Relaxed structures from a DFT study of these cases:
- GeH4 adsorbed on methylated amorphous SiO2 (a model of SiOCH), with 2.8 Si-CH3 and 1.4 OH per nm²
- the reaction O-H* + GeH4 → O-GeH3* + H2 on methylated amorphous SiO2 (a model of SiOCH), with 2.8 Si-CH3 and 1.4 OH per nm²
- the reaction GeH4 → GeH3* + H* (with the H going to the surface's O, opening one of the surface's Si-O bonds) on methylated amorphous SiO2 (a model of SiOCH), with 2.8 Si-CH3 and 1.4 OH per nm²

They can include metastable forms and reference structures, such as a clean host or a free molecule. Learned potentials proposed many of the starting structures, and made any amorphous part.

A slab (C4GeH22O56Si29), relaxed in r2SCAN+rVV10 with the first 34 atoms held:
112
Lattice="12.0481 0 0 -0.1842 12.0409 0 0 0 27.5" pbc="T T F"
H 6.495 8.504 6
H 1.397 2.37 6.221
H 5.891 4.253 6.189
H 11.44 11.547 6.236
O 0.269 11.59 6.618
O 0.771 2.226 6.933
O 8.161 3.645 7.092
H 10.634 4.226 7.212
Si 6.606 3.958 7.436
Si 6.571 8.685 7.449
Si 0.771 0.764 7.654
O 7.192 10.182 7.744
H 2.94 4.14 7.884
Si 9.444 3.98 8.027
O 5.941 2.668 8.148
O 7.549 7.546 8.092
O 5.076 8.57 8.086
O 2.237 0.405 8.21
O 6.488 5.182 8.481
O 9.145 0.083 8.704
O 11.695 0.874 8.784
O 9.067 5.368 8.81
O 3.884 10.753 8.875
O 9.703 2.679 8.951
Si 7.654 6.183 8.968
Si 7.948 10.878 9
Si 3.326 0.06 9.346
Si 10.2 1.178 9.301
Si 4.285 9.267 9.312
O 8.806 9.659 9.647
O 2.968 8.441 9.835
O 6.863 11.426 10.101
O 5.329 9.28 10.562
O 2.308 11.819 10.685
Si 3.016 4.299 9.33
O 3.016 5.894 9.466
O 4.473 1.164 9.662
Si 5.366 2.515 9.67
O 4.382 3.744 9.99
O 1.8 3.602 10.148
O 7.308 6.465 10.516
Si 2.85 7.023 10.579
O 6.535 2.629 10.809
O 10.325 1.087 10.903
Si 9.201 9.485 11.214
O 1.407 6.786 11.284
O 11.727 3.258 11.539
O 10.677 10.039 11.488
O 4.135 7.032 11.583
Si 1.298 3.316 11.663
O 9.021 7.971 11.719
Si 7.09 11.469 11.715
Si 10.465 2.333 11.927
O 9.039 3.157 11.867
Si 4.97 8.4 11.918
Si 7.577 2.414 12.036
Si 7.677 7.093 11.951
Si 2.007 0.294 12.131
O 7.933 0.849 12.059
O 8.172 10.352 12.097
O 1.97 1.929 12.208
O 0.316 11.837 12.347
O 6.41 7.964 12.517
O 1.685 4.572 12.643
Si 1.155 6.12 12.749
O 5.86 11.274 12.744
Si 11.428 10.613 12.797
O 3.979 9.25 12.867
O 8.006 5.965 13.034
O 0.265 9.36 13.3
O 2.736 11.616 13.262
O 10.756 1.822 13.416
O 11.695 6.124 13.353
O 7.07 2.761 13.537
H 9.208 3.886 13.741
O 1.929 7.172 13.734
O 10.406 11.253 13.898
Si 3.355 10.277 13.956
Si 1.132 8.475 14.348
Si 5.959 11.256 14.411
Si 10.313 0.714 14.517
O 9.164 4.275 14.624
Si 8.501 5.77 14.575
H 7.052 9.124 14.71
H 8.27 10.392 14.721
O 8.759 1.005 14.829
O 6.209 0.739 14.93
Si 7.371 1.868 14.909
Si 11.302 6.473 14.935
O 2.267 9.491 14.879
O 9.713 6.801 14.962
O 4.525 10.719 14.951
H 1.448 1.964 15.082
C 7.267 10.139 15.051
H 6.226 5.473 15.426
O 0.066 7.841 15.387
H 11.406 4.156 15.74
C 7.098 6.056 15.725
H 6.821 7.112 15.696
O 11.16 0.916 15.861
H 0.88 5.028 16.032
C 11.838 5.108 16.047
H 7.239 10.148 16.143
Ge 0.861 1.079 16.176
H 1.267 11.717 16.157
C 7.234 2.775 16.496
H 6.325 3.374 16.54
H 8.092 3.409 16.697
H 7.349 5.808 16.756
H 11.538 5.309 17.078
H 7.167 2.018 17.281
H 0.945 1.727 17.547

A slab (C4H20O56Si29), relaxed in r2SCAN+rVV10 with the first 34 atoms held:
109
Lattice="12.0481 0 0 -0.1842 12.0409 0 0 0 27.5" pbc="T T F"
H 6.495 8.504 6
H 1.397 2.37 6.221
H 5.891 4.253 6.189
H 11.44 11.547 6.236
O 0.269 11.59 6.618
O 0.771 2.226 6.933
O 8.161 3.645 7.092
H 10.634 4.226 7.212
Si 6.606 3.958 7.436
Si 6.571 8.685 7.449
Si 0.771 0.764 7.654
O 7.192 10.182 7.744
H 2.94 4.14 7.884
Si 9.444 3.98 8.027
O 5.941 2.668 8.148
O 7.549 7.546 8.092
O 5.076 8.57 8.086
O 2.237 0.405 8.21
O 6.488 5.182 8.481
O 9.145 0.083 8.704
O 11.695 0.874 8.784
O 9.067 5.368 8.81
O 3.884 10.753 8.875
O 9.703 2.679 8.951
Si 7.654 6.183 8.968
Si 7.948 10.878 9
Si 3.326 0.06 9.346
Si 10.2 1.178 9.301
Si 4.285 9.267 9.312
O 8.806 9.659 9.647
O 2.968 8.441 9.835
O 6.863 11.426 10.101
O 5.329 9.28 10.562
O 2.308 11.819 10.685
Si 3.013 4.297 9.332
O 3.008 5.891 9.472
O 4.473 1.164 9.663
Si 5.367 2.515 9.67
O 4.383 3.745 9.99
O 1.8 3.595 10.151
O 7.306 6.466 10.515
Si 2.849 7.024 10.582
O 6.538 2.63 10.809
O 10.325 1.085 10.903
Si 9.202 9.481 11.212
O 1.409 6.794 11.295
O 10.682 10.028 11.474
O 11.729 3.254 11.552
O 4.137 7.033 11.582
Si 1.301 3.314 11.669
O 9.018 7.969 11.721
Si 7.093 11.467 11.715
Si 10.469 2.325 11.934
O 9.044 3.152 11.877
Si 4.968 8.402 11.918
Si 7.578 2.414 12.038
Si 7.673 7.093 11.952
Si 2.008 0.295 12.132
O 7.932 0.848 12.061
O 8.181 10.356 12.097
O 1.97 1.928 12.217
O 0.318 11.832 12.334
O 6.409 7.969 12.518
O 1.691 4.574 12.643
O 5.864 11.265 12.744
Si 1.161 6.12 12.758
Si 11.441 10.599 12.777
O 3.972 9.249 12.866
O 7.996 5.963 13.034
O 0.285 9.349 13.273
O 2.736 11.62 13.265
O 10.763 1.798 13.42
O 11.702 6.122 13.362
O 7.07 2.76 13.538
H 9.215 3.894 13.739
O 1.936 7.168 13.748
O 10.421 11.228 13.891
Si 3.354 10.28 13.957
Si 1.136 8.476 14.345
Si 5.964 11.249 14.411
Si 10.307 0.684 14.504
O 9.168 4.281 14.623
Si 8.499 5.774 14.574
H 7.046 9.114 14.726
H 8.274 10.372 14.715
O 8.766 1.004 14.83
O 6.216 0.732 14.927
Si 7.372 1.866 14.908
Si 11.297 6.483 14.939
O 9.707 6.814 14.949
O 2.258 9.506 14.881
O 4.53 10.713 14.949
C 7.27 10.13 15.054
H 6.227 5.477 15.436
O 0.056 7.86 15.378
C 7.104 6.054 15.732
H 6.831 7.111 15.717
H 11.434 4.171 15.772
O 11.12 0.866 15.891
H 11.975 0.444 15.985
H 0.868 5.091 16.109
C 11.825 5.141 16.078
H 7.251 10.151 16.146
C 7.245 2.771 16.496
H 6.352 3.394 16.535
H 8.12 3.382 16.701
H 7.363 5.794 16.759
H 11.479 5.347 17.094
H 7.154 2.015 17.28

A slab (C4GeH24O56Si29), relaxed in r2SCAN+rVV10 with the first 34 atoms held:
114
Lattice="12.0481 0 0 -0.1842 12.0409 0 0 0 27.5" pbc="T T F"
H 6.495 8.504 6
H 1.397 2.37 6.221
H 5.891 4.253 6.189
H 11.44 11.547 6.236
O 0.269 11.59 6.618
O 0.771 2.226 6.933
O 8.161 3.645 7.092
H 10.634 4.226 7.212
Si 6.606 3.958 7.436
Si 6.571 8.685 7.449
Si 0.771 0.764 7.654
O 7.192 10.182 7.744
H 2.94 4.14 7.884
Si 9.444 3.98 8.027
O 5.941 2.668 8.148
O 7.549 7.546 8.092
O 5.076 8.57 8.086
O 2.237 0.405 8.21
O 6.488 5.182 8.481
O 9.145 0.083 8.704
O 11.695 0.874 8.784
O 9.067 5.368 8.81
O 3.884 10.753 8.875
O 9.703 2.679 8.951
Si 7.654 6.183 8.968
Si 7.948 10.878 9
Si 3.326 0.06 9.346
Si 10.2 1.178 9.301
Si 4.285 9.267 9.312
O 8.806 9.659 9.647
O 2.968 8.441 9.835
O 6.863 11.426 10.101
O 5.329 9.28 10.562
O 2.308 11.819 10.685
Si 2.952 4.28 9.346
O 2.977 5.876 9.492
Si 5.338 2.52 9.643
O 4.478 1.152 9.658
O 4.32 3.713 9.996
O 1.723 3.592 10.175
O 7.339 6.452 10.521
Si 2.85 7.027 10.589
O 6.563 2.66 10.692
O 10.288 1.068 10.905
Si 9.248 9.504 11.205
O 1.427 6.803 11.331
O 10.769 9.945 11.444
O 4.137 7.046 11.589
Si 1.285 3.276 11.715
O 9.016 8.009 11.741
Si 7.141 11.524 11.712
O 11.72 3.127 11.752
O 9.025 3.178 11.826
Si 4.992 8.399 11.919
Si 10.377 2.261 12.006
Si 7.546 2.507 11.962
Si 7.709 7.078 11.955
Si 2.038 0.285 12.144
O 7.846 0.94 12.114
O 8.303 10.479 12.078
O 2.027 1.916 12.236
O 0.341 11.822 12.315
O 6.43 7.942 12.491
O 1.699 4.551 12.66
Si 11.58 10.492 12.727
Si 1.199 6.103 12.781
O 5.955 11.266 12.788
O 4.08 9.262 12.932
O 8.05 5.966 13.047
O 0.525 9.29 13.143
O 6.875 3.05 13.347
O 2.781 11.608 13.261
O 11.731 6.139 13.356
O 10.409 1.614 13.475
O 2.013 7.098 13.798
H 6.5 2.356 13.907
O 10.6 11.005 13.925
Si 3.442 10.315 13.993
H 8.397 3.639 14.335
Si 1.255 8.457 14.334
H 7.099 8.899 14.264
Si 6.14 11.118 14.429
Si 10.689 0.46 14.575
Si 8.456 5.794 14.622
O 8.966 4.257 14.82
H 8.32 10.028 14.831
Si 11.334 6.509 14.926
O 2.373 9.483 14.906
C 7.268 9.753 14.912
O 9.735 6.751 14.985
O 4.621 10.853 14.956
O 6.871 0.474 15.091
O 0.073 0.702 15.301
O 0.085 7.908 15.318
H 6.158 5.613 15.406
O 9.485 0.521 15.64
H 6.726 7.273 15.557
H 0.223 1.537 15.748
C 7.016 6.231 15.679
H 11.329 4.243 15.8
H 7.059 9.452 15.938
H 0.897 4.978 15.966
C 11.871 5.156 16.053
Si 8.002 0.675 16.295
H 6.531 3.574 16.454
H 7.236 6.058 16.733
H 11.655 5.406 17.094
Ge 7.503 2.762 17.295
H 8.214 10.537 17.425
H 8.698 3.622 17.677
C 7.686 11.46 17.659
H 6.647 11.228 17.902
H 6.765 2.411 18.593
H 8.141 11.883 18.559
